Relaxed structures: amorphous SiO2/HfO2 with an oxide layer of 75% Ac and 25% Cs

Each slab has the added oxide between SiO2 below and HfO2 above. Learned potentials melted, quenched and relaxed it. DFT then relaxed only its middle, for up to 12 steps.

A slab (Ac6Cs2Hf24O106Si24), relaxed in r2SCAN:
162
Lattice="10.5 0 0 0 10.5 0 0 0 30" pbc="T T F"
O 0.076 7.246 5.083
O 2.615 6.814 5.259
O 7.717 6.801 5.613
O 3.907 4.44 5.664
O 1.752 9.341 5.725
O 5.443 2.107 5.75
O 6.523 4.466 5.801
Si 1.427 7.761 5.835
O 3.986 0.092 5.91
O 5.176 6.732 5.902
Si 9.23 7.217 6.013
Si 3.738 6.014 6.092
O 6.92 10.473 6.095
Si 5.208 3.607 6.227
O 9.103 8.836 6.198
Si 5.449 0.635 6.429
Si 6.545 5.991 6.369
Si 2.524 10.424 6.657
O 1.488 1.186 6.883
Si 8.323 10.082 6.866
O 9.348 0.839 7.068
O 10.342 3.313 7.097
O 9.539 5.99 7.057
O 1.266 7.563 7.452
Si 0.108 1.765 7.577
O 3.376 6.123 7.677
O 5.057 3.62 7.843
Si 10.142 4.735 7.877
O 5.37 0.556 8.049
O 6.45 5.825 8.019
O 2.964 9.984 8.176
O 7.96 9.428 8.293
Si 2.001 6.512 8.448
O 1.083 5.178 8.488
Si 5.653 4.68 8.906
Si 4.172 0.146 9.054
O 0.679 1.684 9.122
O 9.289 4.239 9.192
O 8.134 1.772 9.351
Si 8.143 0.098 9.484
O 3.651 1.44 9.819
O 6.668 3.897 9.945
O 4.441 5.029 9.883
O 2.111 7.084 9.93
O 9.679 10.269 9.86
O 4.716 9.409 9.992
Si 8.715 3.098 10.22
Si 0.092 0.94 10.468
Ac 2.775 3.506 10.526
O 7.227 10.329 10.751
O 9.929 2.276 11.098
O 8.261 3.845 11.626
Si 6.624 3.973 11.63
Si 2.25 7.102 11.57
Si 4.666 9.089 11.569
O 0.803 0.112 11.669
O 3.669 7.859 11.909
O 0.96 8.003 12.123
O 6.139 2.5 12.204
O 2.317 5.617 12.156
Si 7.453 9.716 12.226
O 6.122 8.751 12.307
O 8.976 9.102 12.316
O 4.086 10.418 12.26
O 5.987 5.147 12.431
Si 0.111 9.336 12.493
O 3.062 2.455 12.645
Si 3.618 1.105 13.24
O 7.326 0.401 13.327
Si 6.443 1.752 13.626
Cs 9.596 3.877 14.124
Ac 4.252 5.543 14.132
O 0.239 9.74 14.059
O 4.963 1.267 14.213
O 2.637 0.329 14.284
O 7.025 2.653 14.794
O 3.064 7.29 14.866
Si 1.217 0.078 15.067
O 0.678 1.567 15.437
O 5.865 7.239 15.548
O 3.452 3.631 15.595
Ac 4.256 9.063 15.667
Cs 0.457 7.115 15.895
O 1.608 9.655 16.311
Hf 2.036 2.676 16.475
O 8.435 5.733 16.609
Ac 5.485 2.415 16.772
O 5.875 0.021 17.078
Hf 6.775 6.515 17.103
O 3.143 1.384 17.299
O 5.676 4.902 17.356
O 1.193 3.864 17.812
O 4.214 8.621 18.235
Ac 9.266 4.627 18.638
Ac 2.144 9.964 18.734
O 7.53 8.526 18.762
O 7.11 3.242 18.945
Hf 5.765 9.738 18.869
O 0.068 8.617 19.046
O 10.487 0.838 19.058
O 3.947 3.42 19.085
O 7.165 5.995 19.143
O 0.686 6.053 19.108
O 3.927 5.978 19.209
Hf 2.268 4.798 19.371
Hf 5.605 4.594 19.484
O 7.29 0.542 19.571
Hf 9.056 9.836 19.559
O 4.482 0.552 19.818
O 1.873 3.195 20.538
O 9.276 3.136 20.58
Hf 0.372 7.316 20.634
O 2.229 8.326 20.637
Hf 0.345 1.851 20.744
Hf 3.739 2.113 20.694
Hf 7.515 2.167 20.653
Hf 3.92 7.307 20.71
Hf 7.408 7.265 20.692
O 5.642 8.428 20.694
O 5.623 2.956 21.017
O 9.141 5.976 21.038
O 9.024 8.503 21.042
O 2.1 0.735 21.142
O 9.165 0.628 21.241
O 2.194 5.819 21.189
O 5.651 5.825 21.189
O 0.383 1.765 22.82
O 3.874 1.765 22.819
O 7.38 1.76 22.817
O 0.386 7.012 22.8
O 3.87 7.013 22.802
O 7.38 7.007 22.798
O 0.382 4.483 23.012
O 3.882 4.484 23.012
O 7.381 4.478 23.003
O 0.384 9.737 23.002
O 3.88 9.737 23.002
O 7.382 9.733 22.996
Hf 2.132 0.356 23.3
Hf 5.632 0.351 23.294
Hf 9.133 0.35 23.295
Hf 2.131 5.6 23.291
Hf 5.632 5.595 23.286
Hf 9.132 5.594 23.286
Hf 0.381 3.013 24.407
Hf 3.881 3.014 24.406
Hf 7.381 3.011 24.403
Hf 0.383 8.26 24.387
Hf 3.88 8.262 24.388
Hf 7.382 8.259 24.382
O 2.131 1.718 24.782
O 5.632 1.715 24.772
O 9.131 1.713 24.775
O 2.131 4.163 24.825
O 5.635 4.16 24.825
O 9.128 4.158 24.824
O 2.13 6.968 24.765
O 5.63 6.966 24.753
O 9.133 6.963 24.754
O 2.132 9.41 24.819
O 5.634 9.406 24.814
O 9.13 9.403 24.812

A slab (Ac6Cs2Hf24O106Si24), relaxed in r2SCAN:
162
Lattice="10.5 0 0 0 10.5 0 0 0 30" pbc="T T F"
O 3.287 2.171 5.233
O 3.533 9.895 5.177
O 1.272 0.677 5.266
O 3.229 7.18 5.527
O 9.991 2.781 5.62
O 2.45 4.68 5.744
Si 2.821 0.724 5.78
O 5.011 3.895 5.921
O 9.232 0.253 5.969
Si 0.002 1.269 6.027
O 7.404 2.807 6.077
Si 3.462 3.5 6.14
Si 3.416 8.642 6.208
Si 2.376 6.126 6.438
Si 8.826 3.444 6.548
O 8.62 5.064 6.647
O 0.836 6.633 6.6
Si 6.089 3.212 6.924
O 1.993 8.897 7.004
O 4.726 8.61 7.141
O 7.237 9.408 7.095
O 6.768 6.92 7.341
Si 8.752 9.887 7.269
O 3.221 0.674 7.386
O 9.786 8.64 7.441
Si 0.744 7.982 7.53
O 0.48 1.343 7.587
O 5.498 1.942 7.746
O 3.233 3.182 7.739
Si 7.53 5.58 7.763
Si 6.188 8.374 7.759
O 6.457 4.384 7.976
O 3.021 6.167 7.953
O 9.069 2.975 8.09
Si 3.953 1.817 8.288
O 8.807 0.345 8.588
Si 9.789 1.639 8.647
O 8.494 5.961 9.027
O 1.097 7.622 9.04
Si 1.887 6.175 9.325
O 6.251 8.731 9.326
O 0.608 5.127 9.488
O 4.059 1.48 9.859
O 10.177 1.503 10.209
Si 9.518 5.396 10.2
Ac 2.847 9.119 10.354
O 2.772 6.599 10.565
O 8.674 4.072 10.714
Si 6.923 9.309 10.736
O 0.621 9.6 10.868
O 8.447 9.838 10.912
O 5.894 0.026 11.046
Si 9.913 0.127 11.133
O 6.254 2.718 11.075
Si 5.186 1.494 11.213
O 9.821 6.395 11.398
Si 7.375 3.824 11.72
O 6.525 5.261 11.741
O 6.694 8.018 11.654
O 4.199 1.422 12.447
Cs 2.882 4.173 12.372
Si 6.298 6.682 12.495
O 2.884 8.892 12.609
O 9.978 0.591 12.655
O 4.714 6.834 12.862
O 7.904 3.316 13.117
Ac 0.181 7.64 13.259
Si 3.588 7.805 13.595
O 7.231 6.781 13.775
O 2.423 6.809 14.149
Si 10.425 0.647 14.243
O 1.24 1.612 14.433
Ac 3.444 0.605 14.663
O 0.419 9.639 14.664
O 4.276 8.636 14.794
O 9.081 1.062 15.013
O 5.989 2.436 15.026
Hf 8.202 2.941 15.14
O 3.376 3.21 15.168
Si 7.753 6.532 15.301
O 9.218 7.295 15.273
O 10.164 3.587 15.468
O 7.913 4.946 15.555
Si 4.857 3.03 16.031
Hf 1.458 3.228 16.099
Ac 4.05 6.561 16.426
O 6.693 7.057 16.4
Cs 6.607 10.071 16.56
O 5.238 4.458 16.665
O 4.405 1.716 16.95
O 7.816 2.451 17.099
Ac 10.348 8.632 17.114
O 2.16 4.825 17.247
O 2.274 8.469 17.229
O 1.753 1.725 17.28
Ac 7.726 4.952 18.11
O 9.313 6.861 18.522
O 9.574 10.496 18.61
Hf 3.146 1.607 18.746
O 9.642 3.393 18.757
O 4.198 10.228 18.768
Hf 8.359 1.716 18.864
O 4.157 3.437 18.909
O 3.692 6.815 18.916
Hf 2.733 8.82 19.128
Hf 2.672 4.843 19.221
O 6.892 0.474 19.421
O 1.837 0.168 19.695
O 0.849 8.354 19.658
O 1.831 3.028 19.773
O 7.125 3.03 19.806
O 6.155 5.392 19.88
O 6.27 8.393 20.112
O 1.033 5.473 20.151
Hf 10.02 6.889 20.346
Hf 5.445 10.206 20.392
Hf 10.468 10.24 20.385
Hf 5.379 3.505 20.477
Hf 0.017 3.594 20.456
Hf 5.099 6.913 20.484
O 4.353 1.608 20.785
O 9.569 1.623 20.809
O 3.802 8.624 20.94
O 3.873 5.083 20.978
O 9.136 5.125 20.961
O 9.247 8.686 21.006
O 5.192 3.382 22.578
O 10.444 3.376 22.595
O 5.193 6.883 22.575
O 10.444 6.878 22.595
O 5.191 10.384 22.578
O 10.442 10.375 22.592
O 2.666 3.382 22.776
O 7.918 3.384 22.783
O 2.663 6.881 22.772
O 7.92 6.886 22.784
O 2.664 10.379 22.773
O 7.916 10.388 22.785
Hf 3.783 1.631 23.059
Hf 9.034 1.634 23.079
Hf 3.782 5.133 23.059
Hf 9.035 5.134 23.079
Hf 3.782 8.631 23.057
Hf 9.034 8.637 23.078
Hf 1.203 3.378 24.174
Hf 6.444 3.385 24.166
Hf 1.202 6.879 24.174
Hf 6.444 6.886 24.163
Hf 1.202 10.377 24.172
Hf 6.443 10.386 24.167
O 5.153 1.638 24.535
O 10.411 1.628 24.548
O 5.151 5.138 24.533
O 5.152 8.636 24.531
O 2.353 1.628 24.591
O 7.594 1.638 24.601
O 2.35 5.133 24.591
O 7.591 5.136 24.596
O 10.407 5.127 24.552
O 2.351 8.626 24.591
O 7.591 8.637 24.597
O 10.407 8.635 24.551

A slab (Ac6Cs2Hf24O106Si24), relaxed in r2SCAN:
162
Lattice="10.5 0 0 0 10.5 0 0 0 30" pbc="T T F"
O 6.418 1.572 5.281
O 6.151 4.342 5.307
O 4.098 6.416 5.282
O 1.29 6.825 5.327
O 9.166 7.465 5.427
O 8.534 3.008 5.454
O 7.341 9.453 5.588
O 4.811 10.078 5.846
O 0.769 2.7 5.853
Si 6.956 3.012 5.851
O 10.021 4.987 5.916
Si 5.498 5.743 5.915
O 6.619 6.899 5.859
Si 6.309 0.128 6.041
Si 2.75 7.057 6.021
Si 10.364 6.546 6.057
Si 7.791 7.989 6.141
O 2.642 0.963 6.311
Si 9.867 3.431 6.262
O 2.774 8.665 6.252
Si 3.431 10.082 6.675
Si 2.055 2.389 6.809
O 3.116 3.634 6.83
O 5.06 5.32 7.421
O 2.64 6.227 7.415
O 6.863 2.955 7.484
O 6.517 0.387 7.626
O 10.346 6.828 7.668
O 8.091 8.083 7.749
O 9.66 3.035 7.837
Si 3.524 4.917 7.774
O 3.594 10.123 8.282
O 1.585 2.335 8.368
Si 6.589 1.735 8.511
Si 9.029 7.041 8.588
O 8.13 5.674 8.762
Si 0.195 2.746 9.043
O 5.223 2.153 9.289
O 3.415 4.689 9.351
O 7.593 1.289 9.701
Si 3.362 9.874 9.856
O 10.309 1.473 9.973
O 0.345 4.062 9.984
O 9.477 7.611 10.016
O 5.953 4.864 10.158
Si 7.523 5.224 10.222
O 1.84 9.44 10.229
O 4.329 8.638 10.317
Si 4.408 4.841 10.611
O 3.699 0.724 10.753
Si 4.735 1.972 10.829
O 8.381 3.935 10.809
Si 7.336 0.74 11.201
Si 9.92 4.187 11.329
O 7.762 6.386 11.274
O 4.18 3.406 11.405
O 6.96 9.695 11.388
O 3.996 6.176 11.467
Si 10.212 1.315 11.567
Si 9.278 7.181 11.63
Si 4.171 7.817 11.717
O 6.034 1.593 11.783
Si 1.362 9.114 11.773
O 8.696 0.984 12.048
O 10.038 5.633 12.042
O 0.222 8.054 12.033
O 0.746 0.189 12.171
O 10.429 2.848 12.208
O 2.8 8.47 12.404
O 5.503 7.948 12.63
O 8.382 8.013 12.813
Si 6.94 8.8 12.788
Cs 2.396 5.18 14.147
O 6.845 9.654 14.13
Ac 0.641 1.314 14.733
O 2.816 2.482 14.781
Ac 6.255 1.405 14.916
Cs 8.231 5.934 15.108
O 1.38 9.693 15.122
O 8.768 1.164 15.556
O 10.046 3.647 15.938
O 4.407 0.655 16.089
O 6.896 3.471 16.132
Ac 3.117 9.012 16.439
Hf 3.275 2.229 16.683
Ac 8.322 9.405 16.814
Hf 8.613 2.732 16.916
O 3.414 4.208 16.921
O 6.527 7.747 17.025
O 1.497 1.442 17.051
O 1.611 7.271 17.242
O 7.016 0.888 17.345
Ac 0.997 4.764 17.687
Ac 5.686 4.517 18.167
O 9.685 6.835 18.282
O 9.599 1.919 18.516
O 4.45 2.163 18.544
O 8.633 4.343 18.523
O 4.283 6.605 18.62
O 2.076 9.696 18.583
O 4.775 9.674 18.742
O 10.058 9.707 18.672
Hf 5.883 7.882 18.895
Hf 0.905 0.946 18.992
Hf 0.833 7.925 18.96
O 7.372 9.292 19.147
Hf 6.115 0.861 19.158
O 1.789 2.904 19.211
O 6.802 2.82 19.472
O 1.486 5.944 19.653
O 6.961 6.326 19.664
Hf 8.877 5.971 19.904
Hf 8.674 2.652 20.216
Hf 3.406 2.531 20.299
Hf 3.407 9.677 20.299
Hf 3.295 6.345 20.364
Hf 8.874 9.775 20.381
O 2.231 0.821 20.533
O 7.588 0.835 20.567
O 4.223 4.429 20.562
O 2.169 8.104 20.554
O 9.771 7.882 20.698
O 4.744 0.891 20.807
O 10.089 0.936 20.764
O 9.718 4.332 20.829
O 4.728 7.957 20.809
O 3.487 2.651 22.444
O 8.737 2.651 22.446
O 3.487 6.153 22.444
O 8.737 6.152 22.446
O 8.738 9.649 22.445
O 3.488 9.651 22.443
O 0.765 2.648 22.646
O 6.016 2.65 22.642
O 0.765 6.147 22.644
O 6.016 6.149 22.64
O 0.766 9.648 22.643
O 6.016 9.65 22.64
Hf 4.905 0.901 22.928
Hf 10.155 0.896 22.931
Hf 4.904 4.401 22.927
Hf 10.153 4.397 22.932
Hf 4.903 7.9 22.926
Hf 10.153 7.897 22.931
Hf 2.241 2.647 24.031
Hf 7.49 2.648 24.031
Hf 2.241 6.147 24.031
Hf 7.49 6.149 24.031
Hf 2.242 9.646 24.03
Hf 7.489 9.649 24.03
O 3.538 0.899 24.4
O 8.787 0.898 24.403
O 3.536 4.399 24.399
O 8.786 4.401 24.405
O 3.537 7.9 24.402
O 8.786 7.9 24.405
O 1.096 0.896 24.456
O 6.345 0.9 24.453
O 1.095 4.398 24.459
O 6.345 4.401 24.454
O 1.097 7.897 24.456
O 6.345 7.9 24.453

A slab (Ac6Cs2Hf24O106Si24), relaxed in r2SCAN:
162
Lattice="10.5 0 0 0 10.5 0 0 0 30" pbc="T T F"
O 2.559 4.74 5.336
O 4.433 6.752 5.35
O 5.259 4.156 5.406
O 10.474 4.151 5.673
Si 4.066 5.213 5.784
O 2.59 8.597 5.782
O 5.133 9.379 5.846
O 5.955 1.586 5.89
O 7.864 3.404 6.083
O 10.284 9.016 6.061
Si 4.122 8.143 6.189
Si 6.244 3.152 6.27
Si 1.242 4.993 6.287
O 0.971 6.608 6.319
O 7.634 10.082 6.347
Si 6.064 0.06 6.504
Si 1.165 8.214 6.49
Si 9.262 3.897 6.748
Si 8.955 9.348 6.986
O 3.843 5.244 7.383
O 9.126 5.378 7.39
O 8.441 7.936 7.56
O 5.896 3.523 7.816
O 1.379 4.453 7.839
O 4.256 7.725 7.787
O 5.434 0.229 8.004
O 9.848 2.943 7.962
O 1.408 8.662 8.023
O 6.817 6.023 8.164
Si 8.358 6.497 8.24
O 9.446 10.3 8.2
Si 3.867 6.323 8.577
Si 0.545 3.571 8.937
Si 6.134 4.733 8.877
O 2.369 6.487 9.2
Si 1.832 8.01 9.423
Si 5.863 0.397 9.539
O 7.402 0.858 9.479
O 1.536 2.62 9.641
Si 8.858 0.173 9.664
O 4.825 4.33 9.826
O 8.887 6.521 9.756
O 4.81 6.811 9.881
O 7.423 4.524 9.967
O 3.072 8.899 10.024
O 10.041 1.123 10.245
O 4.942 1.564 10.177
O 9.98 4.008 10.33
O 5.567 9.495 10.34
O 0.609 8.064 10.444
Si 4.515 8.272 10.599
O 8.59 9.486 10.726
Si 8.735 5.26 10.832
Si 4.741 3.05 10.9
Si 9.913 2.458 11.197
Ac 2.1 0.93 11.279
O 8.343 2.356 11.499
O 3.392 2.884 11.671
O 9.962 6.049 11.876
Si 0.258 7.429 11.912
O 5.891 3.206 12.03
O 4.227 7.973 12.145
O 0.48 2.396 12.327
O 8.052 4.755 12.342
Si 8.415 9.171 12.335
Si 7.419 3.231 12.471
O 1.695 7.333 12.678
O 7.387 8.044 12.688
O 9.926 8.561 12.72
O 2.559 9.792 13.017
O 8.15 0.042 13.19
Si 2.966 8.267 13.198
Cs 2.171 4.613 13.399
Cs 5.152 0.371 13.818
O 7.56 2.494 13.92
Ac 8.325 6.519 14.404
Si 8.306 1.069 14.46
O 3.532 7.718 14.597
O 9.827 1.177 14.863
O 6.227 5.923 15.327
O 8.717 4.333 15.532
O 0.128 6.254 15.514
O 4.455 2.594 15.63
O 1.284 3.182 15.676
O 7.358 0.817 15.753
Hf 4.843 7.079 15.993
O 8.197 8.473 16.218
Hf 0.536 1.411 16.431
Ac 6.587 3.522 16.364
O 3.714 5.397 16.408
O 5.3 9.049 16.46
Hf 10.353 4.62 16.581
O 1.277 10.1 16.619
Hf 3.067 3.386 16.686
Ac 10.485 8.106 17.167
Hf 7.091 9.786 17.197
O 9.859 2.566 17.559
O 2.238 1.817 17.711
O 9.34 5.754 17.883
O 5.586 0.997 18.041
O 1.677 4.634 17.978
Ac 3.466 10.182 17.997
O 5.065 6.85 18.116
O 8.749 0.198 18.286
O 2.232 7.418 18.274
Hf 3.368 5.719 18.465
O 4.191 3.71 18.577
O 7.118 3.289 18.73
O 6.595 9.047 19.071
Hf 8.794 2.317 19.32
O 9.085 7.961 19.306
O 0.751 9.327 19.52
Hf 5.53 2.141 19.598
O 9.78 3.917 19.84
Hf 9.075 5.926 19.811
Ac 1.676 3 19.908
Hf 5.556 7.683 19.924
O 3.809 8.829 20.028
Hf 9.309 9.781 19.951
Hf 1.992 7.983 20.219
O 3.762 1.404 20.302
O 10.365 1.179 20.355
O 7.266 1.273 20.414
O 3.606 6.286 20.397
O 7.131 6.389 20.414
O 0.422 6.484 20.474
O 1.953 4.811 22.063
O 5.454 4.812 22.063
O 8.955 4.811 22.062
O 1.954 10.06 22.065
O 5.453 10.061 22.065
O 8.956 10.061 22.065
O 1.954 2.086 22.257
O 5.454 2.087 22.259
O 8.951 2.087 22.257
O 1.953 7.338 22.255
O 5.454 7.338 22.258
O 8.953 7.337 22.257
Hf 0.202 0.972 22.547
Hf 3.703 0.971 22.548
Hf 7.203 0.972 22.548
Hf 0.203 6.222 22.545
Hf 3.703 6.223 22.545
Hf 7.203 6.223 22.546
Hf 1.954 3.557 23.646
Hf 5.454 3.558 23.646
Hf 8.953 3.558 23.646
Hf 1.954 8.807 23.647
Hf 5.454 8.808 23.648
Hf 8.955 8.807 23.648
O 0.202 4.852 24.02
O 3.702 4.852 24.02
O 7.205 4.851 24.019
O 0.204 10.102 24.022
O 3.703 10.101 24.023
O 7.203 10.1 24.022
O 0.203 2.41 24.069
O 3.704 2.411 24.072
O 7.203 2.41 24.075
O 0.204 7.66 24.071
O 3.703 7.66 24.072
O 7.204 7.659 24.073

A slab (Ac6Cs2Hf24O106Si24), relaxed in r2SCAN:
162
Lattice="10.5 0 0 0 10.5 0 0 0 30" pbc="T T F"
O 8.712 0.802 5.258
O 3.571 0.845 5.425
O 0.924 1.578 5.372
O 3.072 6.178 5.413
O 9.361 3.34 5.5
O 2.744 3.464 5.513
O 8.337 8.736 5.699
O 6.132 10.405 5.656
Si 9.87 1.815 5.837
O 0.664 5.128 5.821
Si 2.43 1.911 5.941
O 8.807 6.131 5.909
O 4.128 8.732 5.883
Si 7.721 10.218 6.001
Si 2.249 4.91 6.062
Si 9.651 4.77 6.243
Si 4.583 10.281 6.182
Si 3.612 7.319 6.47
Si 8.448 7.494 6.739
O 4.711 6.505 7.348
O 9.931 1.533 7.441
O 7.008 7.413 7.433
O 2.352 7.602 7.479
O 2.51 1.845 7.569
O 7.852 10.403 7.614
O 2.392 4.998 7.687
O 4.439 0.126 7.785
O 9.295 4.494 7.816
O 9.434 7.773 8.017
O 7.606 2.42 8.11
O 6.715 4.896 8.198
Si 6.062 6.389 8.208
Si 8.604 1.15 8.294
Si 2.115 6.365 8.518
Si 3.667 1.329 8.587
Si 7.96 3.932 8.568
O 4.771 2.489 8.963
O 0.615 6.199 9.039
Si 10.114 7.387 9.424
O 9.007 0.685 9.79
O 2.757 0.827 9.783
O 5.909 6.775 9.764
O 2.978 6.581 9.885
O 0.483 8.661 9.965
O 8.205 4.11 10.13
O 9.085 6.711 10.503
Si 4.928 2.851 10.609
O 5.088 4.444 10.734
Cs 5.04 9.441 10.712
Si 5.65 5.897 11.126
Si 2.266 1.557 11.173
O 6.172 2.05 11.209
Si 8.562 5.299 11.173
O 1.107 2.676 11.272
Si 9.032 0.487 11.422
Si 1.001 9.266 11.424
O 3.629 2.392 11.513
Si 2.842 6.66 11.544
O 1.82 0.138 11.835
O 7.115 5.752 11.859
O 4.511 6.743 11.931
O 2.054 8.102 11.893
O 10.005 9.756 11.936
O 7.583 0.105 12.001
O 9.339 1.924 12.042
O 9.682 4.585 12.077
Si 10.395 3.106 12.347
O 2.232 5.474 12.347
Si 6.525 1.252 12.644
O 5.322 0.334 13.173
O 7.021 2.195 13.823
O 0.368 3.094 13.852
Cs 7.711 8.3 14.114
Ac 2.403 4.32 14.565
Ac 5.538 1.103 15.535
O 2.853 0.741 15.725
O 4.199 3.231 15.906
O 7.608 0.207 16.131
O 0.124 0.173 16.207
Ac 9.441 2.973 16.186
O 10.427 5.26 16.233
O 2.664 5.819 16.336
O 2.026 8.799 16.344
Si 1.712 10.363 16.516
O 1.478 3.199 16.556
O 7.692 4.877 16.724
O 8.783 8.123 16.721
Hf 3.063 2.135 17.349
Hf 9.057 6.273 17.335
Hf 9.036 10.078 17.311
Hf 3.19 7.515 17.355
O 5.161 7.385 17.543
Ac 5.526 4.687 17.785
Hf 1.344 4.86 17.877
O 1.949 0.5 18.03
O 4.976 1.966 18.067
O 8.813 1.577 18.239
O 10.085 3.906 18.52
O 0.27 6.526 18.482
O 2.682 3.403 18.844
O 2.881 6.062 18.752
O 3.408 8.814 18.885
O 9.459 9.509 19.21
O 8.34 6.266 19.273
Hf 5.251 8.143 19.588
O 6.388 9.893 19.572
O 6.906 3.796 19.811
Hf 9.278 2.64 19.876
O 5.313 6.027 19.88
Ac 5.827 1.715 20.355
O 0.548 1.893 20.419
Hf 10.274 6.257 20.445
Ac 1.669 9.787 20.359
O 1.27 4.811 20.586
Hf 3.003 6.147 20.747
Hf 8.089 9.424 20.652
Hf 2.223 2.924 20.786
Hf 7.165 5.726 20.764
O 1.375 7.418 20.754
O 6.795 7.781 20.869
O 3.453 1.21 21.028
O 8.465 0.949 21.072
O 9.042 4.581 21.199
O 3.956 7.914 21.227
O 3.755 4.287 21.283
O 9.28 7.85 21.318
O 2.426 2.65 22.868
O 7.681 2.668 22.867
O 2.431 6.139 22.874
O 7.683 6.167 22.866
O 2.425 9.662 22.877
O 7.678 9.657 22.875
O 4.955 2.659 23.055
O 10.203 2.661 23.069
O 4.957 6.155 23.057
O 10.21 6.162 23.066
O 4.95 9.66 23.071
O 10.204 9.658 23.082
Hf 3.834 0.91 23.358
Hf 9.091 0.911 23.36
Hf 3.835 4.405 23.352
Hf 9.091 4.414 23.353
Hf 3.842 7.905 23.355
Hf 9.091 7.909 23.365
Hf 6.419 2.663 24.448
Hf 6.425 6.159 24.448
Hf 1.175 2.657 24.456
Hf 1.174 6.153 24.459
Hf 1.175 9.657 24.465
Hf 6.422 9.661 24.456
O 2.465 0.91 24.834
O 7.711 0.917 24.822
O 2.464 4.396 24.828
O 7.711 4.418 24.819
O 2.466 7.901 24.822
O 7.714 7.91 24.831
O 0.024 0.911 24.89
O 5.272 0.916 24.881
O 0.021 4.411 24.886
O 5.27 4.41 24.877
O 0.026 7.903 24.895
O 5.275 7.907 24.879

A slab (Ac6Cs2Hf24O106Si24), relaxed in r2SCAN:
162
Lattice="10.5 0 0 0 10.5 0 0 0 30" pbc="T T F"
O 4.519 5.859 5.184
O 6.736 7.377 5.323
O 4.384 8.617 5.286
O 4.951 3.143 5.519
O 5.227 0.574 5.721
O 8.844 5.83 5.661
Si 5.155 7.275 5.707
O 8.979 3.137 5.86
O 2.621 10.382 5.973
O 0.638 4.596 6.117
Si 4.517 4.554 6.175
Si 4.161 9.939 6.192
Si 8.043 7.101 6.258
O 9.036 8.365 6.32
O 8.569 0.456 6.366
O 1.422 2.11 6.428
Si 9.541 4.578 6.377
Si 5.426 1.963 6.535
Si 8.461 1.982 6.882
O 3.075 4.313 6.868
Si 1.598 0.597 7.008
Si 1.624 3.633 6.982
O 6.899 2.22 7.101
Si 9.264 9.726 7.156
O 0.322 10.137 7.201
O 5.689 4.797 7.282
O 5.017 7.252 7.333
O 7.51 6.721 7.755
O 4.37 9.854 7.832
O 4.508 1.939 7.889
O 9.303 4.631 8.01
Si 6.006 6.187 8.054
O 9.339 2.092 8.263
O 2.257 0.732 8.487
O 1.1 3.578 8.535
O 8.564 9.489 8.624
Si 3.866 0.668 8.673
Cs 1.895 7.426 8.745
Si 10.008 3.449 8.895
O 5.732 6.061 9.585
O 4.253 0.601 10.242
Si 8.805 9.761 10.218
O 9.665 3.415 10.428
O 10.262 9.111 10.526
O 8.713 0.822 10.626
O 7.725 8.848 10.982
Si 5.213 5.942 11.107
O 3.612 6.259 11.108
O 3.528 8.863 11.191
Si 9.044 2.236 11.412
O 5.511 4.451 11.597
O 1.433 7.567 11.736
Si 4.187 10.269 11.709
O 7.663 2.833 11.945
O 5.936 7.153 11.9
Si 3.042 7.529 12.02
Si 0.297 8.686 12.023
Si 6.698 8.546 12.183
O 5.719 9.841 12.199
O 10.296 1.991 12.384
Si 6.499 3.715 12.717
O 0.751 10.025 12.767
O 9.655 7.976 12.865
O 3.502 0.431 12.972
O 7.146 5.034 13.401
Si 10.468 0.805 13.514
O 3.467 7.395 13.512
O 5.683 2.751 13.656
O 7.31 8.377 13.703
O 9.002 0.464 14.041
Cs 2.674 3.792 14.02
Si 8.845 7.89 14.267
O 1.036 1.222 14.637
O 9 6.313 14.645
Ac 6.567 0.787 14.785
Si 7.916 5.083 14.863
Hf 2.874 0.106 15.081
O 8.49 3.665 15.252
Ac 5.028 7.173 15.36
O 4.629 9.612 15.543
O 9.286 8.68 15.558
O 6.893 5.618 16
O 3.469 1.584 16.16
O 1.8 9.681 16.403
O 3.123 6.913 16.549
O 3.832 4.266 16.611
O 7.599 1.33 16.678
Ac 9.953 0.5 16.771
Ac 10.473 7.114 17.305
Ac 7.629 3.607 17.608
O 10.008 4.714 17.641
Hf 3.533 2.655 17.882
Hf 3.582 5.659 18.046
Ac 3.519 9.249 18.276
O 9.812 9.249 18.348
O 5.042 7.079 18.465
O 2.23 4.242 18.645
O 4.821 1.267 18.721
O 9.517 2.056 18.66
O 5.116 3.9 18.681
O 1.796 1.756 18.777
O 2.025 7.217 18.81
Hf 0.309 3.726 19.141
O 8.86 7.028 19.177
O 5.468 9.285 19.847
O 8.741 3.97 19.98
Hf 9.086 9.029 20.164
O 7.72 0.143 20.259
O 3.818 5.563 20.37
Hf 5.445 7.332 20.448
Hf 5.341 0.642 20.518
O 0.347 5.332 20.457
O 3.326 0.054 20.571
Hf 8.811 1.793 20.559
Hf 5.198 4.058 20.631
O 6.643 5.508 20.581
O 10.375 0.129 20.651
Hf 1.649 1.058 20.685
Hf 8.706 5.866 20.706
Hf 1.904 6.605 20.681
O 6.781 2.529 21.01
O 0.255 2.641 21.101
O 3.793 2.668 21.132
O 0.135 7.893 21.112
O 3.56 7.9 21.141
O 7.386 7.917 21.128
O 1.878 6.629 22.74
O 5.371 6.624 22.744
O 8.87 6.625 22.741
O 1.881 1.373 22.765
O 5.374 1.37 22.766
O 8.868 1.37 22.767
O 1.878 3.899 22.95
O 1.88 9.156 22.938
O 5.383 9.154 22.941
O 8.878 9.154 22.939
O 5.373 3.897 22.96
O 8.874 3.896 22.956
Hf 0.126 2.784 23.247
Hf 0.129 8.039 23.218
Hf 3.63 8.037 23.22
Hf 7.128 8.036 23.223
Hf 3.625 2.781 23.252
Hf 7.123 2.783 23.253
Hf 1.881 0.115 24.342
Hf 5.381 0.115 24.345
Hf 8.878 0.115 24.344
Hf 1.877 5.377 24.329
Hf 5.374 5.377 24.336
Hf 8.875 5.377 24.331
O 0.128 1.41 24.717
O 3.627 1.409 24.727
O 7.123 1.411 24.728
O 0.125 6.669 24.69
O 3.623 6.669 24.697
O 7.123 6.669 24.699
O 0.128 4.229 24.765
O 3.622 4.227 24.772
O 7.126 4.229 24.771
O 0.13 9.467 24.756
O 3.631 9.465 24.756
O 7.132 9.466 24.762
